Relaxed structures from a DFT study of O3 adsorbed on bare C54-TiSi2(001)

They can include metastable forms and reference structures, such as a clean host or a free molecule. Learned potentials proposed many of the starting structures, and made any amorphous part.

A slab (O3Si64Ti32), relaxed in r2SCAN+rVV10 with the first 48 atoms held:
99
Lattice="12.5473 0 0 -1.763 12.492 0 0 0 23" pbc="T T F"
Si 4.962 0.254 5
Ti 2.242 0.781 5
Si 12.07 1.307 5
Si 9.447 1.816 5
Ti 6.727 2.342 5
Si 4.008 2.869 5
Si 1.384 3.377 5
Ti 11.212 3.904 5
Si 8.493 4.43 5
Si 5.869 4.939 5
Ti 3.15 5.465 5
Si 0.43 5.992 5
Si 10.354 6.5 5
Ti 7.635 7.027 5
Si 4.915 7.553 5
Si 2.292 8.062 5
Ti -0.428 8.588 5
Si 9.4 9.115 5
Si 6.776 9.623 5
Ti 4.057 10.15 5
Si 1.337 10.676 5
Si -1.286 11.184 5
Ti 8.542 11.711 5
Si 5.822 12.238 5
Ti 0 0 7.127
Si 9.828 0.527 7.127
Si 7.204 1.035 7.127
Ti 4.485 1.562 7.127
Si 1.765 2.088 7.127
Si 11.689 2.596 7.127
Ti 8.97 3.123 7.127
Si 6.25 3.65 7.127
Si 3.627 4.158 7.127
Ti 0.907 4.684 7.127
Si 10.735 5.211 7.127
Si 8.112 5.719 7.127
Ti 5.392 6.246 7.127
Si 2.673 6.773 7.127
Si 0.049 7.281 7.127
Ti 9.877 7.808 7.127
Si 7.157 8.334 7.127
Si 4.534 8.842 7.127
Ti 1.815 9.369 7.127
Si -0.905 9.896 7.127
Si 9.019 10.404 7.127
Ti 6.299 10.931 7.127
Si 3.58 11.457 7.127
Si 0.956 11.965 7.127
Ti 6.292 -0.001 9.241
Si 0.946 1.002 9.219
Ti 2.693 3.099 9.244
Si 10.825 8.835 9.242
Ti 8.074 9.376 9.242
Si 3.566 0.541 9.275
Si 8.063 2.064 9.277
Si 5.434 2.542 9.297
Si -0.044 3.677 9.29
Si 9.883 4.189 9.269
Ti 7.163 4.696 9.33
Si 4.462 5.193 9.275
Si 8.929 6.832 9.28
Si 6.283 7.318 9.263
Ti 3.594 7.821 9.331
Si 0.883 8.337 9.286
Si 5.343 9.947 9.285
Si 2.726 10.454 9.252
Ti 0.022 10.926 9.279
Si 9.853 11.431 9.258
Si 7.246 11.928 9.278
Ti 10.776 1.558 9.364
Si 1.833 5.678 9.374
Ti -0.875 6.224 9.366
Ti 0.506 2.276 11.286
Si 10.873 7.631 11.34
Si 11.349 0.083 11.383
Ti 8.6 0.722 11.398
Si 3.28 1.83 11.37
Si 10.061 2.99 11.382
Si 7.64 3.168 11.428
Ti 5.039 3.88 11.413
Si 2.45 4.325 11.418
Ti 9.284 5.481 11.372
Si 6.66 6.207 11.383
Si 4.124 6.335 11.416
Ti 5.739 8.634 11.395
Si 3.049 9.351 11.373
Si 0.469 9.56 11.387
Ti 10.345 10.123 11.392
Si 7.607 10.583 11.431
Si 4.948 11.276 11.446
Ti 2.242 11.772 11.419
Si -0.453 12.331 11.381
Si 5.906 1.173 11.463
Ti 1.46 7.136 11.501
Si 8.384 8.183 11.479
Si -0.307 5.126 11.758
O 0.955 3.981 12.271
O 10.871 4.244 12.33
O 0.291 6.319 12.745

A slab (O3Si64Ti32), relaxed in r2SCAN+rVV10 with the first 48 atoms held:
99
Lattice="12.5473 0 0 -1.763 12.492 0 0 0 23" pbc="T T F"
Si 4.96 0.25 5
Ti 2.24 0.78 5
Si 12.07 1.31 5
Si 9.45 1.82 5
Ti 6.73 2.34 5
Si 4.01 2.87 5
Si 1.38 3.38 5
Ti 11.21 3.9 5
Si 8.49 4.43 5
Si 5.87 4.94 5
Ti 3.15 5.46 5
Si 0.43 5.99 5
Si 10.35 6.5 5
Ti 7.64 7.03 5
Si 4.92 7.55 5
Si 2.29 8.06 5
Ti -0.43 8.59 5
Si 9.4 9.12 5
Si 6.78 9.62 5
Ti 4.06 10.15 5
Si 1.34 10.68 5
Si -1.29 11.18 5
Ti 8.54 11.71 5
Si 5.82 12.24 5
Ti 0 0 7.13
Si 9.83 0.53 7.13
Si 7.2 1.03 7.13
Ti 4.49 1.56 7.13
Si 1.76 2.09 7.13
Si 11.69 2.6 7.13
Ti 8.97 3.12 7.13
Si 6.25 3.65 7.13
Si 3.63 4.16 7.13
Ti 0.91 4.68 7.13
Si 10.74 5.21 7.13
Si 8.11 5.72 7.13
Ti 5.39 6.25 7.13
Si 2.67 6.77 7.13
Si 0.05 7.28 7.13
Ti 9.88 7.81 7.13
Si 7.16 8.33 7.13
Si 4.53 8.84 7.13
Ti 1.82 9.37 7.13
Si -0.9 9.9 7.13
Si 9.02 10.4 7.13
Ti 6.3 10.93 7.13
Si 3.58 11.46 7.13
Si 0.96 11.96 7.13
Si 3.555 0.575 9.238
Si 8.046 2.067 9.239
Si 1.877 5.736 9.245
Si 10.778 8.813 9.226
Ti 8.085 9.379 9.219
Si 5.38 9.916 9.219
Si 9.871 11.452 9.241
Si 0.92 1.016 9.273
Ti 10.747 1.558 9.32
Si 5.411 2.579 9.283
Si -0.098 3.631 9.26
Si 9.913 4.189 9.293
Ti 7.177 4.691 9.338
Ti -0.879 6.237 9.336
Si 8.933 6.814 9.297
Si 6.321 7.288 9.26
Si 0.975 8.249 9.277
Si 2.708 10.428 9.29
Si 7.245 11.934 9.257
Ti 4.519 12.486 9.27
Ti 2.659 3.179 9.38
Si 4.41 5.221 9.355
Ti 3.636 7.857 9.369
Ti 0.039 10.882 9.374
Si 0.566 4.785 11.239
Ti 5.934 8.688 11.336
Si 0.012 9.049 11.328
Ti 10.285 10.105 11.31
Si 5.364 11.204 11.347
Si 11.232 0.072 11.39
Ti 8.628 0.78 11.36
Si 5.832 1.347 11.358
Ti 0.395 2.263 11.434
Si 10.321 3.071 11.411
Si 7.764 3.155 11.363
Ti 5.044 3.867 11.418
Ti 9.222 5.421 11.421
Si 10.674 7.506 11.399
Si 3.518 9.52 11.409
Si 7.753 10.659 11.405
Ti 2.237 11.761 11.388
Si -0.55 12.322 11.358
Si 3.104 1.63 11.459
Si 6.793 6.204 11.476
Si 4.436 6.487 11.475
Si 8.411 8.223 11.481
Ti 1.744 7.015 11.595
Si 2.567 3.756 12.113
O 0.897 8.347 12.528
O 2.648 10.355 12.544
O 3.226 6.615 12.604

A slab (O3Si64Ti32), relaxed in r2SCAN+rVV10 with the first 48 atoms held:
99
Lattice="12.5473 0 0 -1.763 12.492 0 0 0 23" pbc="T T F"
Si 4.962 0.254 5
Ti 2.242 0.781 5
Si 12.07 1.307 5
Si 9.447 1.816 5
Ti 6.727 2.342 5
Si 4.008 2.869 5
Si 1.384 3.377 5
Ti 11.212 3.904 5
Si 8.493 4.43 5
Si 5.869 4.939 5
Ti 3.15 5.465 5
Si 0.43 5.992 5
Si 10.354 6.5 5
Ti 7.635 7.027 5
Si 4.915 7.553 5
Si 2.292 8.062 5
Ti -0.428 8.588 5
Si 9.4 9.115 5
Si 6.776 9.623 5
Ti 4.057 10.15 5
Si 1.337 10.676 5
Si -1.286 11.184 5
Ti 8.542 11.711 5
Si 5.822 12.238 5
Ti 0 0 7.127
Si 9.828 0.527 7.127
Si 7.204 1.035 7.127
Ti 4.485 1.562 7.127
Si 1.765 2.088 7.127
Si 11.689 2.596 7.127
Ti 8.97 3.123 7.127
Si 6.25 3.65 7.127
Si 3.627 4.158 7.127
Ti 0.907 4.684 7.127
Si 10.735 5.211 7.127
Si 8.112 5.719 7.127
Ti 5.392 6.246 7.127
Si 2.673 6.773 7.127
Si 0.049 7.281 7.127
Ti 9.877 7.808 7.127
Si 7.157 8.334 7.127
Si 4.534 8.842 7.127
Ti 1.815 9.369 7.127
Si -0.905 9.896 7.127
Si 9.019 10.404 7.127
Ti 6.299 10.931 7.127
Si 3.58 11.457 7.127
Si 0.956 11.965 7.127
Si 0.919 0.993 9.235
Si 5.341 2.675 9.199
Si -0.136 3.58 9.188
Si 2.015 5.744 9.242
Si 10.838 8.821 9.233
Ti 8.103 9.381 9.217
Si 9.863 11.418 9.231
Si 3.591 0.569 9.277
Ti 10.756 1.531 9.313
Si 8.005 2.115 9.3
Ti 2.624 3.13 9.324
Si 9.907 4.173 9.287
Ti 7.232 4.702 9.311
Si 9.015 6.809 9.289
Si 6.279 7.296 9.256
Ti 3.626 7.839 9.279
Si 0.896 8.331 9.3
Si 5.372 9.942 9.251
Si 2.736 10.428 9.262
Ti 0.033 10.903 9.268
Si 7.226 11.933 9.322
Ti 6.26 0.066 9.384
Ti -0.828 6.191 9.371
Si 4.529 5.126 9.541
Si 0.881 4.59 11.005
Si 11.178 0.007 11.348
Si 2.98 1.62 11.35
Si 7.082 6.348 11.318
Si 3.201 9.273 11.311
Si -0.515 12.279 11.327
Ti 8.528 0.821 11.409
Ti 0.316 2.176 11.353
Si 10.391 3.116 11.435
Si 7.975 3.353 11.399
Ti 9.493 5.547 11.404
Si 11.369 7.791 11.377
Ti 5.857 8.598 11.367
Si 0.671 9.575 11.434
Ti 10.383 10.124 11.361
Si 7.669 10.581 11.434
Si 5.1 11.033 11.428
Ti 2.301 11.75 11.401
Ti 1.588 7.023 11.461
Si 8.58 8.23 11.451
Ti 5.419 2.705 11.678
Si 4.41 5.567 11.921
Si -0.653 5.748 12.32
O 5.675 6.652 12.299
Si 6.166 0.438 12.388
O 3.013 6.201 12.422
O 4.816 4.168 12.658

A slab (O3Si64Ti32), relaxed in rev-vdW-DF2 with the first 48 atoms held:
99
Lattice="12.6175 0 0 -1.7729 12.5619 0 0 0 23.1288" pbc="T T F"
Si 4.99 0.255 5.028
Ti 2.255 0.785 5.028
Si 12.138 1.314 5.028
Si 9.5 1.826 5.028
Ti 6.765 2.355 5.028
Si 4.03 2.885 5.028
Si 1.392 3.396 5.028
Ti 11.275 3.926 5.028
Si 8.541 4.455 5.028
Si 5.902 4.967 5.028
Ti 3.168 5.496 5.028
Si 0.432 6.026 5.028
Si 10.412 6.536 5.028
Ti 7.678 7.066 5.028
Si 4.942 7.595 5.028
Si 2.305 8.107 5.028
Ti -0.43 8.636 5.028
Si 9.453 9.166 5.028
Si 6.814 9.677 5.028
Ti 4.08 10.207 5.028
Si 1.344 10.736 5.028
Si -1.293 11.247 5.028
Ti 8.59 11.777 5.028
Si 5.855 12.306 5.028
Ti 0 0 7.167
Si 9.883 0.53 7.167
Si 7.244 1.041 7.167
Ti 4.51 1.571 7.167
Si 1.775 2.1 7.167
Si 11.755 2.611 7.167
Ti 9.02 3.141 7.167
Si 6.285 3.67 7.167
Si 3.647 4.181 7.167
Ti 0.912 4.71 7.167
Si 10.795 5.24 7.167
Si 8.157 5.751 7.167
Ti 5.422 6.281 7.167
Si 2.688 6.811 7.167
Si 0.049 7.322 7.167
Ti 9.932 7.852 7.167
Si 7.197 8.381 7.167
Si 4.559 8.892 7.167
Ti 1.825 9.421 7.167
Si -0.91 9.951 7.167
Si 9.069 10.462 7.167
Ti 6.334 10.992 7.167
Si 3.6 11.521 7.167
Si 0.961 12.032 7.167
Si -0.124 3.61 9.244
Si 3.622 0.577 9.33
Si 0.917 0.995 9.281
Si 8.067 2.123 9.346
Si 5.375 2.676 9.254
Si 9.967 4.19 9.335
Si 2.021 5.77 9.299
Si 9.077 6.849 9.339
Si 6.301 7.327 9.308
Ti 3.646 7.882 9.329
Si 0.905 8.377 9.349
Si 10.892 8.873 9.284
Ti 8.149 9.433 9.268
Si 5.412 9.999 9.298
Si 2.744 10.48 9.314
Ti 0.034 10.962 9.317
Si 9.923 11.489 9.284
Ti 6.295 0.069 9.433
Ti 10.822 1.542 9.359
Ti 2.641 3.147 9.367
Ti 7.273 4.724 9.363
Ti -0.834 6.228 9.419
Si 7.258 12.003 9.366
Si 4.553 5.155 9.594
Si 0.895 4.607 11.101
Si 11.239 0.029 11.417
Si 3.009 1.645 11.415
Ti 0.331 2.184 11.396
Ti 9.541 5.567 11.449
Si 7.12 6.371 11.386
Si 11.415 7.833 11.445
Ti 5.882 8.646 11.419
Si 3.219 9.312 11.381
Ti 10.428 10.187 11.413
Ti 2.313 11.817 11.449
Si -0.5 12.342 11.391
Ti 8.565 0.82 11.459
Si 10.466 3.133 11.501
Si 8.018 3.361 11.465
Ti 1.588 7.062 11.515
Si 8.627 8.269 11.514
Si 0.672 9.632 11.498
Si 7.699 10.65 11.489
Si 5.112 11.097 11.492
Ti 5.443 2.735 11.738
Si 4.425 5.612 11.971
Si 6.189 0.455 12.437
Si -0.679 5.781 12.397
O 5.695 6.712 12.364
O 3.013 6.244 12.486
O 4.841 4.204 12.721

A slab (O3Si64Ti32), relaxed in vdW-DF2 with the first 48 atoms held:
99
Lattice="12.8861 0 0 -1.8106 12.8293 0 0 0 23.621" pbc="T T F"
Si 5.096 0.261 5.135
Ti 2.303 0.802 5.135
Si 12.396 1.342 5.135
Si 9.702 1.865 5.135
Ti 6.909 2.405 5.135
Si 4.116 2.946 5.135
Si 1.421 3.468 5.135
Ti 11.515 4.009 5.135
Si 8.722 4.55 5.135
Si 6.028 5.072 5.135
Ti 3.235 5.613 5.135
Si 0.442 6.154 5.135
Si 10.634 6.676 5.135
Ti 7.841 7.217 5.135
Si 5.048 7.757 5.135
Si 2.354 8.28 5.135
Ti -0.44 8.82 5.135
Si 9.654 9.361 5.135
Si 6.959 9.883 5.135
Ti 4.166 10.424 5.135
Si 1.373 10.964 5.135
Si -1.321 11.486 5.135
Ti 8.773 12.027 5.135
Si 5.979 12.568 5.135
Ti 0 0 7.319
Si 10.093 0.541 7.319
Si 7.399 1.063 7.319
Ti 4.606 1.604 7.319
Si 1.813 2.144 7.319
Si 12.005 2.666 7.319
Ti 9.212 3.207 7.319
Si 6.419 3.749 7.319
Si 3.725 4.27 7.319
Ti 0.931 4.811 7.319
Si 11.025 5.352 7.319
Si 8.331 5.873 7.319
Ti 5.538 6.415 7.319
Si 2.745 6.956 7.319
Si 0.05 7.478 7.319
Ti 10.144 8.019 7.319
Si 7.35 8.559 7.319
Si 4.656 9.081 7.319
Ti 1.864 9.622 7.319
Si -0.929 10.163 7.319
Si 9.262 10.685 7.319
Ti 6.469 11.226 7.319
Si 3.677 11.766 7.319
Si 0.982 12.288 7.319
Si 0.919 1.002 9.444
Si -0.083 3.754 9.433
Ti 11.077 1.562 9.547
Si 8.246 2.167 9.521
Si 5.471 2.781 9.491
Ti 2.695 3.207 9.511
Si 10.209 4.228 9.518
Ti 7.437 4.817 9.529
Si 2.081 5.852 9.523
Si 9.334 6.933 9.507
Si 6.402 7.458 9.523
Ti 3.71 8.069 9.459
Si 0.894 8.558 9.549
Si 11.102 9.042 9.522
Ti 8.323 9.643 9.523
Si 5.539 10.228 9.473
Si 2.8 10.693 9.498
Ti 0.052 11.191 9.51
Si 10.08 11.761 9.489
Si 7.438 12.262 9.53
Ti 6.423 0.056 9.584
Si 3.742 0.653 9.553
Ti -0.858 6.395 9.62
Si 4.616 5.235 9.846
Ti 0.377 2.301 11.519
Si 0.604 4.833 11.465
Ti 8.658 0.815 11.645
Ti 9.704 5.574 11.612
Si 7.413 6.73 11.649
Ti 5.93 8.858 11.623
Si 3.305 9.482 11.579
Ti 10.521 10.389 11.602
Ti 2.333 12.066 11.635
Si -0.426 12.682 11.582
Si 11.752 0.078 11.717
Si 3.043 1.736 11.673
Si 10.539 3.064 11.727
Si 8.125 3.385 11.678
Ti 1.695 7.164 11.746
Si 7.682 11.048 11.718
Si 5.128 11.336 11.705
Si -0.982 8.22 11.804
Si 0.854 9.823 11.762
Ti 5.532 2.705 12.026
Si 4.601 5.709 12.244
Si 8.525 8.859 12.232
O 5.852 6.85 12.562
O 3.168 6.365 12.711
Si 6.28 0.4 12.765
Si -0.831 6.177 12.798
O 5.007 4.279 12.968

A slab (O3Si64Ti32), relaxed in optB88-vdW with the first 48 atoms held:
99
Lattice="12.6778 0 0 -1.7814 12.6219 0 0 0 23.2392" pbc="T T F"
Si 5.014 0.257 5.052
Ti 2.265 0.789 5.052
Si 12.195 1.321 5.052
Si 9.545 1.835 5.052
Ti 6.797 2.366 5.052
Si 4.05 2.899 5.052
Si 1.398 3.412 5.052
Ti 11.329 3.945 5.052
Si 8.581 4.476 5.052
Si 5.93 4.99 5.052
Ti 3.183 5.522 5.052
Si 0.434 6.054 5.052
Si 10.462 6.568 5.052
Ti 7.714 7.1 5.052
Si 4.966 7.632 5.052
Si 2.316 8.146 5.052
Ti -0.433 8.677 5.052
Si 9.498 9.21 5.052
Si 6.847 9.723 5.052
Ti 4.099 10.256 5.052
Si 1.351 10.787 5.052
Si -1.299 11.3 5.052
Ti 8.631 11.833 5.052
Si 5.883 12.365 5.052
Ti 0 0 7.201
Si 9.93 0.532 7.201
Si 7.279 1.046 7.201
Ti 4.532 1.578 7.201
Si 1.783 2.11 7.201
Si 11.811 2.623 7.201
Ti 9.063 3.156 7.201
Si 6.315 3.688 7.201
Si 3.665 4.201 7.201
Ti 0.916 4.733 7.201
Si 10.847 5.265 7.201
Si 8.196 5.779 7.201
Ti 5.448 6.311 7.201
Si 2.701 6.843 7.201
Si 0.049 7.357 7.201
Ti 9.98 7.889 7.201
Si 7.231 8.421 7.201
Si 4.581 8.934 7.201
Ti 1.834 9.466 7.201
Si -0.914 9.999 7.201
Si 9.113 10.512 7.201
Ti 6.364 11.045 7.201
Si 3.617 11.576 7.201
Si 0.966 12.089 7.201
Si 0.914 0.999 9.316
Si 5.399 2.696 9.304
Si -0.123 3.638 9.28
Si 2.05 5.785 9.349
Si 10.945 8.91 9.325
Ti 8.189 9.479 9.305
Si 5.44 10.051 9.337
Si 9.969 11.545 9.324
Si 3.65 0.596 9.379
Ti 10.877 1.546 9.399
Si 8.106 2.133 9.385
Ti 2.652 3.161 9.403
Si 10.023 4.203 9.379
Ti 7.312 4.748 9.404
Si 9.135 6.885 9.39
Si 6.318 7.355 9.353
Ti 3.66 7.925 9.358
Si 0.909 8.413 9.391
Si 2.758 10.53 9.355
Ti 0.037 11.014 9.364
Si 7.292 12.059 9.404
Ti 6.325 0.063 9.467
Ti -0.843 6.262 9.457
Si 4.571 5.168 9.658
Si 0.84 4.659 11.157
Ti 0.328 2.209 11.422
Si 7.181 6.438 11.438
Si 3.242 9.354 11.423
Ti 10.476 10.23 11.441
Si -0.51 12.428 11.431
Si 11.301 0.022 11.47
Ti 8.6 0.822 11.494
Si 3.014 1.659 11.471
Si 8.043 3.361 11.51
Ti 9.586 5.574 11.486
Si 11.528 7.905 11.504
Ti 5.905 8.69 11.46
Si 0.71 9.662 11.549
Si 7.725 10.711 11.535
Si 5.133 11.143 11.541
Ti 2.32 11.874 11.485
Si 10.482 3.124 11.552
Ti 1.627 7.087 11.56
Si 8.634 8.366 11.606
Ti 5.463 2.727 11.798
Si 4.47 5.629 12.031
O 5.735 6.737 12.405
Si 6.219 0.438 12.487
Si -0.687 5.867 12.485
O 3.057 6.27 12.53
O 4.884 4.218 12.772

The free adsorbate (O3), relaxed in optB88-vdW:
3
O3
O 1.096 -0.212 0.02
O -0.002 0.437 -0.036
O -1.093 -0.225 0.015
